Relaxed structures from a DFT study of SiCl4 adsorbed on α-cristobalite SiO2(101) with 4.9 OCH3 per nm²

They can include metastable forms and reference structures, such as a clean host or a free molecule. Learned potentials proposed many of the starting structures, and made any amorphous part.

A slab (C8Cl4H32O64Si33), relaxed in r2SCAN+rVV10 with the first 40 atoms held:
141
Lattice="12.8567 0 0 -2.0524 12.6918 0 0 0 31" pbc="T T F"
H 7.08 2.814 5
H 3.353 5.987 5
H -0.375 9.16 5
H 8.755 12.333 5
H 1.73 0.184 5.474
H 10.859 3.357 5.474
H 7.132 6.53 5.474
H 3.405 9.703 5.474
O 5.86 1.102 6.332
O 2.133 4.275 6.332
O 11.262 7.448 6.332
O 7.535 10.621 6.332
Si 6.589 2.542 6.355
Si 2.862 5.715 6.355
Si -0.866 8.888 6.355
Si 8.264 12.061 6.355
Si 2.254 0.294 6.843
O 9.267 0.518 6.773
Si 11.383 3.467 6.843
O 5.539 3.691 6.773
Si 7.656 6.64 6.843
O 1.812 6.864 6.773
Si 3.929 9.813 6.843
O 10.941 10.037 6.773
O 0 2.816 6.898
O 9.129 5.989 6.898
O 5.402 9.162 6.898
O 1.675 12.335 6.898
Si 5.232 0.017 7.345
O 2.383 1.84 7.29
Si 1.505 3.19 7.345
O 11.512 5.013 7.29
Si 10.634 6.363 7.345
O 7.785 8.186 7.29
Si 6.907 9.536 7.345
O 4.058 11.358 7.29
O 7.806 2.577 7.414
O 4.078 5.75 7.414
O 0.351 8.923 7.414
O 9.48 12.096 7.414
Si 9.107 1.72 7.845
Si 5.376 4.891 7.841
Si 1.648 8.065 7.843
Si 10.776 11.237 7.84
O 10.408 2.677 7.863
O 6.678 5.847 7.867
O 2.953 9.019 7.867
O -0.774 12.188 7.867
O 5.267 0.646 8.834
O 1.539 3.824 8.832
O 10.679 7.001 8.828
O 6.923 10.163 8.841
O 8.937 1.122 9.331
O 5.176 4.272 9.318
O 1.443 7.47 9.329
O 10.55 10.621 9.313
Si 4.736 0.35 10.327
O 0.258 2.092 10.295
Si 0.995 3.529 10.324
O 9.416 5.255 10.288
Si 10.135 6.701 10.316
O 5.678 8.437 10.341
Si 6.408 9.879 10.346
O 1.958 11.597 10.309
O 9.085 7.847 10.742
Si 9.556 1.287 10.818
O 3.682 1.488 10.769
Si 5.804 4.415 10.797
O -0.042 4.678 10.77
Si 2.071 7.599 10.81
O -0.183 10.087 10.8
Si -1.655 10.756 10.781
O 5.356 11.011 10.814
O 11.023 0.622 10.914
O 7.281 3.772 10.874
O 3.545 6.942 10.856
O 9.687 2.84 11.238
O 5.931 5.966 11.226
O -1.496 12.305 11.206
Si 12.549 0.977 11.318
Si 8.787 4.178 11.316
Si 5.053 7.319 11.311
O 2.2 9.148 11.269
Si 1.305 10.496 11.282
O 5.954 0.39 11.382
O 2.222 3.565 11.377
O 11.353 6.755 11.376
O 7.641 9.915 11.387
O 8.561 0.518 11.82
Si 3.51 2.707 11.822
O 4.838 3.636 11.828
Si -0.221 5.889 11.832
O 1.111 6.816 11.841
Si 8.927 9.046 11.821
O 10.257 9.978 11.832
Si 5.215 12.254 11.847
O -0.157 1.567 12.816
O 8.839 4.814 12.799
O 5.095 7.898 12.822
O 1.283 11.138 12.774
H 3.876 10.125 13.197
O 3.242 2.202 13.334
O -0.506 5.387 13.337
O 8.672 8.501 13.318
O 5.094 11.812 13.39
H 7.007 4.2 13.594
H 0.614 3.675 13.717
H 7.384 5.938 13.73
H -0.362 10.304 13.739
H 4.315 0.473 13.75
C 7.805 4.929 13.764
H 4.654 6.109 13.812
H 9.941 6.915 13.789
H 1.296 0.535 13.873
C 0.238 0.796 13.947
C 4.513 7.191 13.91
C 0.714 10.446 13.878
H 5.197 1.991 14.043
H 3.44 7.4 13.97
H 1.186 9.467 14.017
C 4.307 10.777 13.958
H 10.446 12.576 14.036
C 4.219 1.503 14.102
C 0.45 4.676 14.12
C 9.69 7.92 14.134
H 10.595 8.535 14.124
H 1.404 5.21 14.153
Cl 9.725 1.874 14.587
H 4.949 10.177 14.606
H 3.505 11.219 14.553
H 8.237 4.749 14.75
H 0.08 1.408 14.836
H 4.995 7.527 14.828
H 0.876 11.048 14.773
Cl 7.959 11.246 14.755
H 3.886 1.504 15.141
H 0.051 4.596 15.132
H 9.307 7.871 15.153
Si 9.581 0.245 15.77
Cl 7.721 0.13 16.569
Cl 10.917 0.434 17.293

A slab (C8Cl4H32O64Si33), relaxed in r2SCAN+rVV10 with the first 40 atoms held:
141
Lattice="12.8567 0 0 -2.0524 12.6918 0 0 0 31" pbc="T T F"
H 7.08 2.814 5
H 3.353 5.987 5
H -0.375 9.16 5
H 8.755 12.333 5
H 1.73 0.184 5.474
H 10.859 3.357 5.474
H 7.132 6.53 5.474
H 3.405 9.703 5.474
O 5.86 1.102 6.332
O 2.133 4.275 6.332
O 11.262 7.448 6.332
O 7.535 10.621 6.332
Si 6.589 2.542 6.355
Si 2.862 5.715 6.355
Si -0.866 8.888 6.355
Si 8.264 12.061 6.355
Si 2.254 0.294 6.843
O 9.267 0.518 6.773
Si 11.383 3.467 6.843
O 5.539 3.691 6.773
Si 7.656 6.64 6.843
O 1.812 6.864 6.773
Si 3.929 9.813 6.843
O 10.941 10.037 6.773
O 0 2.816 6.898
O 9.129 5.989 6.898
O 5.402 9.162 6.898
O 1.675 12.335 6.898
Si 5.232 0.017 7.345
O 2.383 1.84 7.29
Si 1.505 3.19 7.345
O 11.512 5.013 7.29
Si 10.634 6.363 7.345
O 7.785 8.186 7.29
Si 6.907 9.536 7.345
O 4.058 11.358 7.29
O 7.806 2.577 7.414
O 4.078 5.75 7.414
O 0.351 8.923 7.414
O 9.48 12.096 7.414
Si 9.105 1.718 7.841
Si 5.377 4.891 7.841
Si 1.65 8.064 7.846
Si 10.776 11.238 7.842
O 10.406 2.676 7.865
O 6.678 5.848 7.865
O 2.952 9.022 7.865
O -0.773 12.189 7.867
O 5.266 0.655 8.829
O 1.537 3.819 8.835
O 10.665 7.003 8.828
O 6.924 10.166 8.839
O 8.925 1.099 9.318
O 5.182 4.269 9.315
O 1.468 7.469 9.336
O 10.557 10.643 9.324
Si 4.735 0.384 10.326
O 0.245 2.111 10.323
Si 0.992 3.543 10.328
O 9.345 5.323 10.323
Si 10.117 6.74 10.322
Si 6.396 9.911 10.345
O 1.953 11.633 10.33
O 5.633 8.488 10.354
O 9.093 7.906 10.749
Si 9.557 1.286 10.794
O 3.688 1.534 10.754
Si 5.825 4.431 10.787
O -0.042 4.703 10.756
Si 2.086 7.617 10.823
O -0.184 10.115 10.818
Si -1.653 10.788 10.796
O 5.365 11.072 10.792
O 11.018 0.609 10.895
O 7.292 3.762 10.859
O 3.56 6.967 10.906
O 9.722 2.849 11.16
O 5.973 5.991 11.174
O -1.492 12.336 11.229
Si 12.529 0.991 11.338
Si 8.798 4.165 11.3
Si 5.082 7.329 11.33
O 2.202 9.173 11.257
Si 1.308 10.52 11.294
O 5.957 0.443 11.375
O 2.216 3.59 11.385
O 11.347 6.773 11.368
O 7.627 9.958 11.39
O 8.557 0.573 11.835
Si 3.522 2.748 11.815
O 4.843 3.684 11.826
Si -0.224 5.912 11.82
O 1.104 6.841 11.843
Si 8.916 9.098 11.834
O 10.249 10.024 11.848
Si 5.211 12.299 11.843
O 12.595 1.582 12.841
O 8.866 4.705 12.825
O 1.293 11.149 12.791
O 5.189 7.856 12.855
H 3.901 10.115 13.127
O 3.267 2.233 13.326
O -0.523 5.394 13.32
O 8.658 8.549 13.331
O 5.07 11.835 13.375
H 9.646 6.738 13.605
H 4.341 0.505 13.74
H 0.691 3.747 13.702
H -0.298 10.152 13.697
H 10.154 3.397 13.805
C 9.182 3.877 13.943
H 6.569 6.689 13.875
C 0.74 10.439 13.893
C 4.339 10.74 13.907
H -1.691 12.559 13.856
C 0.282 0.948 13.995
H 5.227 2.026 14.012
H 4.873 6.156 14.024
C 5.533 7.026 13.96
C 9.616 7.744 14.024
H 10.615 8.186 13.968
C 4.252 1.536 14.087
H 8.417 3.109 14.089
C 0.45 4.725 14.12
H 1.323 9.537 14.11
H 1.273 1.357 14.195
H 1.366 5.318 14.197
Cl 8.163 11.885 14.154
H 5.022 10.125 14.495
H 3.544 11.121 14.551
H 12.477 1.148 14.839
H 9.22 4.517 14.824
H 0.763 11.097 14.762
H 5.425 7.622 14.866
H 3.932 1.544 15.129
H 0.025 4.595 15.116
H 9.309 7.697 15.069
Si 8.596 11.167 15.975
Cl 10.522 10.531 16.059
Cl 7.374 9.623 16.446
Cl 8.353 12.637 17.353

A slab (C8Cl4H32O64Si33), relaxed in r2SCAN+rVV10 with the first 40 atoms held:
141
Lattice="12.8567 0 0 -2.0524 12.6918 0 0 0 31" pbc="T T F"
H 7.08 2.814 5
H 3.353 5.987 5
H -0.375 9.16 5
H 8.755 12.333 5
H 1.73 0.184 5.474
H 10.859 3.357 5.474
H 7.132 6.53 5.474
H 3.405 9.703 5.474
O 5.86 1.102 6.332
O 2.133 4.275 6.332
O 11.262 7.448 6.332
O 7.535 10.621 6.332
Si 6.589 2.542 6.355
Si 2.862 5.715 6.355
Si -0.866 8.888 6.355
Si 8.264 12.061 6.355
Si 2.254 0.294 6.843
O 9.267 0.518 6.773
Si 11.383 3.467 6.843
O 5.539 3.691 6.773
Si 7.656 6.64 6.843
O 1.812 6.864 6.773
Si 3.929 9.813 6.843
O 10.941 10.037 6.773
O 0 2.816 6.898
O 9.129 5.989 6.898
O 5.402 9.162 6.898
O 1.675 12.335 6.898
Si 5.232 0.017 7.345
O 2.383 1.84 7.29
Si 1.505 3.19 7.345
O 11.512 5.013 7.29
Si 10.634 6.363 7.345
O 7.785 8.186 7.29
Si 6.907 9.536 7.345
O 4.058 11.358 7.29
O 7.806 2.577 7.414
O 4.078 5.75 7.414
O 0.351 8.923 7.414
O 9.48 12.096 7.414
Si 9.104 1.719 7.844
Si 5.378 4.891 7.842
Si 1.649 8.063 7.838
Si 10.78 11.237 7.846
O 10.409 2.673 7.867
O 6.678 5.85 7.864
O 2.95 9.021 7.865
O -0.775 12.195 7.865
O 5.234 0.635 8.845
O 1.531 3.844 8.819
O 10.672 6.999 8.831
O 6.936 10.18 8.828
O 8.908 1.125 9.332
O 5.202 4.275 9.322
O 1.455 7.425 9.305
O 10.599 10.642 9.335
Si 1.023 3.593 10.326
O 9.383 5.305 10.33
Si 10.131 6.736 10.329
O 5.615 8.52 10.34
Si 6.396 9.932 10.327
Si 4.73 0.414 10.365
O 0.323 2.137 10.368
O 1.921 11.685 10.449
O 11.036 0.629 10.84
Si 9.561 1.287 10.802
O 3.71 1.587 10.809
Si 5.846 4.473 10.791
O -0.037 4.73 10.753
O 3.579 6.923 10.837
Si 2.114 7.597 10.768
O 9.098 7.899 10.75
Si -1.624 10.794 10.816
O 5.38 11.106 10.757
O 7.306 3.792 10.886
O -0.151 10.139 10.883
O 6.018 6.039 11.145
O 2.28 9.163 11.12
O 9.709 2.839 11.225
O -1.491 12.35 11.241
Si 12.536 1.01 11.316
O 2.274 3.706 11.335
Si 8.813 4.179 11.337
Si 5.076 7.341 11.294
O 5.986 0.492 11.382
O 11.356 6.788 11.385
O 7.631 9.966 11.367
Si 1.363 10.472 11.355
Si 3.537 2.83 11.836
O 4.853 3.772 11.85
Si -0.197 5.944 11.816
O 1.13 6.874 11.824
Si 8.918 9.105 11.817
O 10.249 10.03 11.844
Si 5.21 12.307 11.832
O 8.607 0.523 11.858
O 12.554 1.601 12.827
O 8.868 4.761 12.844
O 5.118 7.862 12.828
O 1.415 10.866 12.919
H 2.356 0.503 13.238
O -0.451 5.428 13.326
O 8.615 8.584 13.316
O 4.915 11.77 13.328
O 3.27 2.374 13.357
H 2.893 9.553 13.591
H 5.804 9.909 13.607
H 0.648 3.706 13.729
H 9.805 6.923 13.71
H 4.045 0.494 13.779
H 11.004 0.577 13.772
C 3.102 1.042 13.825
H 6.414 6.58 13.829
C 12.051 0.856 13.93
H 9.49 3.041 13.851
C 5.419 7.019 13.938
C 9.425 4.123 13.99
H 1.506 5.238 14.026
H 4.679 6.219 14.036
C 2.041 10.128 13.963
C 5.819 10.913 14.03
H 6.84 11.303 13.993
C 0.538 4.732 14.086
C 9.584 7.911 14.117
H 10.589 12.64 14.089
Cl 6.434 2.434 14.205
H 10.423 4.521 14.173
H 10.51 8.49 14.178
H 1.319 9.449 14.424
H 2.4 10.84 14.706
H 12.117 1.486 14.817
H 8.779 4.333 14.844
H 5.397 7.637 14.835
H 2.77 1.095 14.863
H 0.208 4.722 15.125
H 9.165 7.802 15.118
H 5.495 10.877 15.07
Cl 8.857 1.028 15.993
Si 6.953 1.727 16.011
Cl 5.71 0.232 16.576
Cl 6.835 3.225 17.374

A slab (C8Cl4H32O64Si33), relaxed in r2SCAN+rVV10 with the first 40 atoms held:
141
Lattice="12.8567 0 0 -2.0524 12.6918 0 0 0 31" pbc="T T F"
H 7.08 2.814 5
H 3.353 5.987 5
H -0.375 9.16 5
H 8.755 12.333 5
H 1.73 0.184 5.474
H 10.859 3.357 5.474
H 7.132 6.53 5.474
H 3.405 9.703 5.474
O 5.86 1.102 6.332
O 2.133 4.275 6.332
O 11.262 7.448 6.332
O 7.535 10.621 6.332
Si 6.589 2.542 6.355
Si 2.862 5.715 6.355
Si -0.866 8.888 6.355
Si 8.264 12.061 6.355
Si 2.254 0.294 6.843
O 9.267 0.518 6.773
Si 11.383 3.467 6.843
O 5.539 3.691 6.773
Si 7.656 6.64 6.843
O 1.812 6.864 6.773
Si 3.929 9.813 6.843
O 10.941 10.037 6.773
O 0 2.816 6.898
O 9.129 5.989 6.898
O 5.402 9.162 6.898
O 1.675 12.335 6.898
Si 5.232 0.017 7.345
O 2.383 1.84 7.29
Si 1.505 3.19 7.345
O 11.512 5.013 7.29
Si 10.634 6.363 7.345
O 7.785 8.186 7.29
Si 6.907 9.536 7.345
O 4.058 11.358 7.29
O 7.806 2.577 7.414
O 4.078 5.75 7.414
O 0.351 8.923 7.414
O 9.48 12.096 7.414
Si 9.102 1.719 7.841
Si 5.376 4.889 7.841
Si 10.777 11.238 7.842
O 10.408 2.671 7.867
O 6.679 5.846 7.866
Si 1.652 8.065 7.851
O 2.954 9.021 7.863
O -0.775 12.192 7.867
O 5.271 0.66 8.828
O 1.54 3.816 8.835
O 10.665 6.994 8.834
O 6.937 10.173 8.83
O 8.883 1.12 9.322
O 5.171 4.263 9.312
O 1.481 7.485 9.349
O 10.564 10.641 9.326
Si 4.707 0.37 10.311
O 0.233 2.126 10.333
Si 0.989 3.555 10.329
O 9.337 5.296 10.301
Si 10.098 6.722 10.32
O 5.604 8.478 10.297
Si 6.367 9.902 10.315
O 1.932 11.616 10.268
O 3.663 1.524 10.734
O -0.037 4.728 10.738
O 9.066 7.888 10.737
O 5.343 11.073 10.733
Si 9.506 1.274 10.802
Si 5.794 4.427 10.793
Si -1.687 10.8 10.813
O 10.972 0.6 10.861
O 7.265 3.768 10.878
Si 2.064 7.656 10.852
O -0.214 10.148 10.897
O 3.534 7.002 10.983
O 9.666 2.826 11.224
O 5.934 5.989 11.17
O -1.551 12.352 11.243
Si 12.471 1.01 11.312
Si 8.772 4.171 11.309
Si 5.077 7.349 11.324
O 2.178 9.212 11.274
Si 1.293 10.564 11.316
O 5.912 0.417 11.389
O 2.201 3.579 11.395
O 11.307 6.751 11.392
O 7.58 9.936 11.382
O 8.53 0.518 11.841
Si 3.501 2.721 11.818
O 4.818 3.666 11.828
Si -0.239 5.916 11.823
Si 8.875 9.083 11.816
O 10.193 10.029 11.84
Si 5.16 12.261 11.821
O 1.063 6.878 11.852
O 12.493 1.621 12.814
O 8.845 4.776 12.811
O 5.298 7.92 12.822
O 1.346 11.267 12.769
O 3.246 2.178 13.318
O -0.512 5.355 13.314
O 8.603 8.547 13.315
O 4.899 11.721 13.319
H -0.434 10.583 13.625
H 6.549 6.533 13.734
H -0.116 12.335 13.743
H 4.534 0.605 13.778
H 10.804 0.98 13.842
H 0.634 3.674 13.751
H 9.78 6.892 13.771
H 6.059 10.05 13.751
C 0.341 11.343 13.766
C 11.896 0.939 13.909
C 5.636 7.098 13.937
H 10.155 12.581 13.945
H 8.516 3.09 13.999
H 10.191 3.707 13.967
C 9.136 3.991 13.963
H 1.45 5.233 14.023
H 10.554 8.471 14.036
C 4.27 1.604 14.13
H 5.166 2.231 14.128
C 0.495 4.702 14.089
C 9.613 7.919 14.102
C 5.895 11.069 14.105
H 6.843 11.616 14.069
H 4.82 6.408 14.174
Cl 2.925 9.039 14.589
H 0.809 11.187 14.741
H 12.215 1.433 14.827
H 8.925 4.6 14.842
H 5.803 7.753 14.791
H 3.884 1.54 15.148
H 0.165 4.706 15.129
H 9.274 7.919 15.138
H 5.537 11.043 15.134
Cl 0.012 7.869 15.605
Si 1.917 8.278 16.15
Cl 2.805 6.569 16.785
Cl 1.9 9.616 17.674

A slab (C8Cl4H32O64Si33), relaxed in r2SCAN+rVV10 with the first 40 atoms held:
141
Lattice="12.8567 0 0 -2.0524 12.6918 0 0 0 31" pbc="T T F"
H 7.08 2.814 5
H 3.353 5.987 5
H -0.375 9.16 5
H 8.755 12.333 5
H 1.73 0.184 5.474
H 10.859 3.357 5.474
H 7.132 6.53 5.474
H 3.405 9.703 5.474
O 5.86 1.102 6.332
O 2.133 4.275 6.332
O 11.262 7.448 6.332
O 7.535 10.621 6.332
Si 6.589 2.542 6.355
Si 2.862 5.715 6.355
Si -0.866 8.888 6.355
Si 8.264 12.061 6.355
Si 2.254 0.294 6.843
O 9.267 0.518 6.773
Si 11.383 3.467 6.843
O 5.539 3.691 6.773
Si 7.656 6.64 6.843
O 1.812 6.864 6.773
Si 3.929 9.813 6.843
O 10.941 10.037 6.773
O 0 2.816 6.898
O 9.129 5.989 6.898
O 5.402 9.162 6.898
O 1.675 12.335 6.898
Si 5.232 0.017 7.345
O 2.383 1.84 7.29
Si 1.505 3.19 7.345
O 11.512 5.013 7.29
Si 10.634 6.363 7.345
O 7.785 8.186 7.29
Si 6.907 9.536 7.345
O 4.058 11.358 7.29
O 7.806 2.577 7.414
O 4.078 5.75 7.414
O 0.351 8.923 7.414
O 9.48 12.096 7.414
Si 9.103 1.718 7.843
Si 5.377 4.892 7.844
Si 1.649 8.064 7.843
Si 10.78 11.237 7.848
O 10.408 2.672 7.867
O 6.68 5.847 7.866
O 2.953 9.018 7.865
O -0.776 12.196 7.864
O 5.267 0.646 8.834
O 1.528 3.83 8.829
O 10.659 7.001 8.83
O 6.95 10.167 8.83
O 8.891 1.121 9.326
O 5.18 4.296 9.332
O 1.442 7.462 9.325
O 10.601 10.646 9.338
Si 4.695 0.384 10.32
O 0.224 2.146 10.335
Si 0.965 3.58 10.318
O 9.327 5.326 10.316
Si 10.09 6.751 10.319
O 5.592 8.504 10.314
Si 6.368 9.922 10.313
O 1.856 11.666 10.307
O 3.673 1.577 10.71
O -0.061 4.748 10.733
O 9.065 7.926 10.727
O 5.347 11.112 10.684
Si 9.501 1.289 10.811
Si 5.795 4.478 10.815
Si 2.054 7.633 10.81
Si -1.669 10.818 10.836
O 10.968 0.621 10.893
O 7.256 3.806 10.915
O 3.519 6.959 10.897
O -0.2 10.163 10.965
O 9.654 2.846 11.214
O 5.927 6.035 11.216
O 2.204 9.192 11.205
O -1.544 12.377 11.245
Si 12.475 1.03 11.326
Si 8.774 4.198 11.326
Si 5.028 7.376 11.315
Si 1.328 10.544 11.344
O 5.893 0.416 11.402
O 2.194 3.628 11.371
O 11.304 6.788 11.384
O 7.567 9.956 11.394
O 8.513 0.54 11.846
Si 3.498 2.774 11.769
O 4.799 3.724 11.846
Si -0.253 5.94 11.818
O 1.065 6.883 11.844
Si 8.873 9.108 11.821
O 10.184 10.061 11.847
Si 5.156 12.265 11.808
O 12.52 1.658 12.82
O 8.88 4.793 12.827
O 5.101 7.982 12.814
O 1.492 11.15 12.832
O 3.25 2.168 13.255
O -0.53 5.392 13.312
O 8.602 8.56 13.314
O 4.914 11.659 13.281
H 9.782 6.901 13.745
H 2.622 9.652 13.736
H 0.631 3.737 13.796
H 6.094 10.028 13.791
H 10.943 0.785 13.861
C 12.023 0.945 13.948
H 10.083 3.54 13.958
C 9.086 3.985 13.982
H 1.424 5.314 14.039
H 5.783 6.414 13.999
H 4.018 6.658 14.006
C 4.988 7.164 13.974
C 1.895 10.428 13.99
H 6.86 11.615 14.031
H 8.333 3.194 14.053
C 0.477 4.772 14.11
C 9.599 7.914 14.106
H 10.537 8.476 14.089
C 5.919 11.061 14.094
H 10.47 12.67 14.053
H 1.026 9.974 14.474
H 2.363 11.134 14.675
H 12.224 1.543 14.837
Si 3.734 2.065 14.769
H 5.08 7.81 14.847
Cl 5.655 1.433 14.865
H 9.003 4.63 14.856
H 0.139 4.789 15.147
H 9.228 7.873 15.13
H 5.564 11.085 15.126
Cl 2.525 0.748 15.726
Cl 3.588 3.878 15.678
H 3.285 12.357 17.164
C 2.984 12.472 18.201
H 2.001 12.039 18.362
Cl 4.944 1.526 18.559
H 3.715 12.026 18.868

A slab (C8Cl4H32O64Si33), relaxed in r2SCAN+rVV10 with the first 40 atoms held:
141
Lattice="12.8567 0 0 -2.0524 12.6918 0 0 0 31" pbc="T T F"
H 7.08 2.814 5
H 3.353 5.987 5
H -0.375 9.16 5
H 8.755 12.333 5
H 1.73 0.184 5.474
H 10.859 3.357 5.474
H 7.132 6.53 5.474
H 3.405 9.703 5.474
O 5.86 1.102 6.332
O 2.133 4.275 6.332
O 11.262 7.448 6.332
O 7.535 10.621 6.332
Si 6.589 2.542 6.355
Si 2.862 5.715 6.355
Si -0.866 8.888 6.355
Si 8.264 12.061 6.355
Si 2.254 0.294 6.843
O 9.267 0.518 6.773
Si 11.383 3.467 6.843
O 5.539 3.691 6.773
Si 7.656 6.64 6.843
O 1.812 6.864 6.773
Si 3.929 9.813 6.843
O 10.941 10.037 6.773
O 0 2.816 6.898
O 9.129 5.989 6.898
O 5.402 9.162 6.898
O 1.675 12.335 6.898
Si 5.232 0.017 7.345
O 2.383 1.84 7.29
Si 1.505 3.19 7.345
O 11.512 5.013 7.29
Si 10.634 6.363 7.345
O 7.785 8.186 7.29
Si 6.907 9.536 7.345
O 4.058 11.358 7.29
O 7.806 2.577 7.414
O 4.078 5.75 7.414
O 0.351 8.923 7.414
O 9.48 12.096 7.414
Si 9.103 1.72 7.841
Si 5.377 4.892 7.843
Si 1.65 8.065 7.847
Si 10.779 11.237 7.844
O 10.409 2.67 7.867
O 6.679 5.847 7.865
O 2.952 9.021 7.863
O -0.775 12.194 7.866
O 5.25 0.648 8.834
O 1.538 3.815 8.836
O 10.678 7.006 8.824
O 6.938 10.155 8.841
O 8.881 1.132 9.327
O 5.18 4.283 9.323
O 1.466 7.468 9.333
O 10.582 10.635 9.326
Si 4.689 0.383 10.322
O 0.228 2.138 10.347
Si 0.977 3.57 10.329
O 9.332 5.312 10.267
Si 10.095 6.738 10.304
O 5.57 8.485 10.317
Si 6.366 9.889 10.327
O 1.904 11.637 10.34
O 3.663 1.551 10.747
O -0.056 4.739 10.722
O 9.066 7.915 10.694
O 5.347 11.082 10.72
Si 9.509 1.303 10.804
Si 5.796 4.456 10.807
Si 2.053 7.636 10.831
Si -1.686 10.806 10.82
O 10.967 0.619 10.866
O 7.263 3.791 10.904
O -0.215 10.156 10.942
O 3.519 6.97 10.959
O 9.659 2.853 11.228
O 5.934 6.014 11.203
O 2.193 9.194 11.234
O -1.551 12.363 11.227
Si 12.47 1.017 11.322
Si 8.777 4.208 11.303
Si 5.043 7.356 11.345
O 5.921 0.44 11.375
O 2.19 3.604 11.398
O 11.294 6.766 11.383
O 7.558 9.908 11.415
Si 1.3 10.534 11.363
O 8.527 0.542 11.843
Si 3.493 2.755 11.822
O 4.81 3.697 11.835
Si -0.261 5.919 11.819
O 1.053 6.868 11.837
Si 8.881 9.073 11.816
O 10.173 10.052 11.838
Si 5.174 12.282 11.775
O 12.492 1.605 12.83
O 8.889 4.869 12.774
O 5.18 7.931 12.851
O 1.414 11.083 12.878
O 3.25 2.212 13.325
O -0.546 5.35 13.299
O 8.661 8.478 13.295
O 4.938 11.682 13.268
H 0.064 12.525 13.518
H -0.505 10.835 13.652
C 0.36 11.498 13.744
H 4.554 0.66 13.802
H 10.83 0.835 13.824
H 0.524 3.653 13.83
H 6.648 6.781 13.771
H 9.972 6.934 13.774
C 11.918 0.893 13.923
H 9.586 3.279 13.92
H 2.499 7.254 13.898
C 8.92 4.143 13.994
H 1.408 5.185 14.017
C 5.644 7.164 13.961
H 2.631 9.033 13.957
H 10.266 12.568 13.988
C 4.292 1.669 14.134
H 5.184 2.299 14.097
C 0.431 4.704 14.112
C 9.704 7.938 14.108
H 10.595 8.57 14.077
H 4.967 6.329 14.169
H 7.917 3.802 14.264
C 2.398 8.136 14.523
H 12.163 1.431 14.838
H 9.295 4.809 14.771
H 5.676 7.825 14.827
H 0.73 11.437 14.766
Si 5.387 11.744 14.796
H 0.104 4.784 15.148
H 9.332 7.896 15.133
Cl 0.692 8.237 15.054
Cl 7.049 10.636 15.097
H 3.928 1.623 15.16
Cl 7.827 0.974 15.351
H 3.022 8.062 15.409
Cl 3.873 11.047 15.948

A slab (C8Cl4H32O64Si33), relaxed in r2SCAN+rVV10 with the first 40 atoms held:
141
Lattice="12.8567 0 0 -2.0524 12.6918 0 0 0 31" pbc="T T F"
H 7.08 2.814 5
H 3.353 5.987 5
H -0.375 9.16 5
H 8.755 12.333 5
H 1.73 0.184 5.474
H 10.859 3.357 5.474
H 7.132 6.53 5.474
H 3.405 9.703 5.474
O 5.86 1.102 6.332
O 2.133 4.275 6.332
O 11.262 7.448 6.332
O 7.535 10.621 6.332
Si 6.589 2.542 6.355
Si 2.862 5.715 6.355
Si -0.866 8.888 6.355
Si 8.264 12.061 6.355
Si 2.254 0.294 6.843
O 9.267 0.518 6.773
Si 11.383 3.467 6.843
O 5.539 3.691 6.773
Si 7.656 6.64 6.843
O 1.812 6.864 6.773
Si 3.929 9.813 6.843
O 10.941 10.037 6.773
O 0 2.816 6.898
O 9.129 5.989 6.898
O 5.402 9.162 6.898
O 1.675 12.335 6.898
Si 5.232 0.017 7.345
O 2.383 1.84 7.29
Si 1.505 3.19 7.345
O 11.512 5.013 7.29
Si 10.634 6.363 7.345
O 7.785 8.186 7.29
Si 6.907 9.536 7.345
O 4.058 11.358 7.29
O 7.806 2.577 7.414
O 4.078 5.75 7.414
O 0.351 8.923 7.414
O 9.48 12.096 7.414
Si 9.105 1.718 7.844
Si 5.375 4.894 7.841
Si 1.649 8.064 7.842
Si 10.78 11.238 7.847
O 10.407 2.675 7.866
O 6.682 5.844 7.867
O 2.952 9.02 7.865
O -0.775 12.194 7.863
O 5.263 0.636 8.841
O 1.522 3.822 8.833
O 10.668 6.99 8.835
O 6.95 10.181 8.823
O 8.907 1.115 9.326
O 5.156 4.308 9.329
O 1.455 7.452 9.322
O 10.597 10.642 9.334
Si 4.691 0.377 10.327
O 0.226 2.126 10.342
Si 0.962 3.562 10.322
O 9.356 5.318 10.348
Si 10.107 6.748 10.329
O 5.602 8.491 10.267
Si 6.367 9.917 10.303
O 1.837 11.668 10.324
O 3.676 1.574 10.717
O -0.062 4.732 10.746
O 9.075 7.92 10.719
O 5.339 11.095 10.693
Si 9.496 1.29 10.819
Si 5.783 4.481 10.805
Si 2.07 7.632 10.805
Si -1.674 10.813 10.832
O 10.967 0.64 10.942
O 7.241 3.797 10.87
O 3.537 6.966 10.908
O -0.209 10.146 10.965
O 9.633 2.849 11.22
O 5.935 6.032 11.226
O 2.21 9.193 11.189
O -1.532 12.373 11.23
Si 8.745 4.194 11.321
Si 5.05 7.387 11.304
Si 1.317 10.531 11.346
O 5.883 0.396 11.415
Si 12.482 1.019 11.362
O 2.193 3.619 11.375
O 11.319 6.783 11.398
O 7.565 9.944 11.383
O 8.499 0.539 11.839
Si 3.5 2.772 11.775
O 4.8 3.724 11.845
Si -0.234 5.936 11.822
O 1.082 6.88 11.837
Si 8.869 9.099 11.819
O 10.18 10.05 11.838
Si 5.154 12.252 11.816
O 8.774 4.777 12.832
O 5.165 8.048 12.774
O 12.595 1.564 12.88
O 1.461 11.092 12.857
O 3.264 2.169 13.267
O -0.477 5.393 13.325
O 8.582 8.528 13.297
O 4.934 11.656 13.296
H 11.249 3.019 13.499
H 10.674 1.332 13.652
C 11.54 1.993 13.738
H 0.827 3.839 13.796
H 9.666 6.839 13.826
H 2.927 9.925 13.759
H 6.26 10.129 13.781
H 7.125 4.027 13.86
C 8.217 4.053 13.926
H 5.907 6.479 13.922
H -1.202 10.446 13.889
H -1.077 12.226 13.938
H 8.592 3.025 13.955
C 5.211 7.32 13.994
H 10.533 8.38 14.027
C 1.922 10.303 13.954
C 0.564 4.845 14.133
H 1.456 5.477 14.103
C 9.561 7.887 14.113
H 1.245 9.464 14.144
C 5.979 11.129 14.114
H 6.862 11.773 14.087
H 4.218 6.945 14.256
C -1.303 11.331 14.509
H 11.909 1.944 14.762
Si 3.694 2.221 14.801
H 8.506 4.563 14.845
H 5.558 7.997 14.774
H 1.951 10.948 14.831
Cl 9.85 11.43 15.048
Cl 5.307 1.048 15.127
H 9.226 7.958 15.148
H 5.602 11.083 15.136
H 0.198 4.793 15.158
Cl 4.154 4.129 15.349
H -0.675 11.264 15.392
Cl 2.14 1.594 15.939
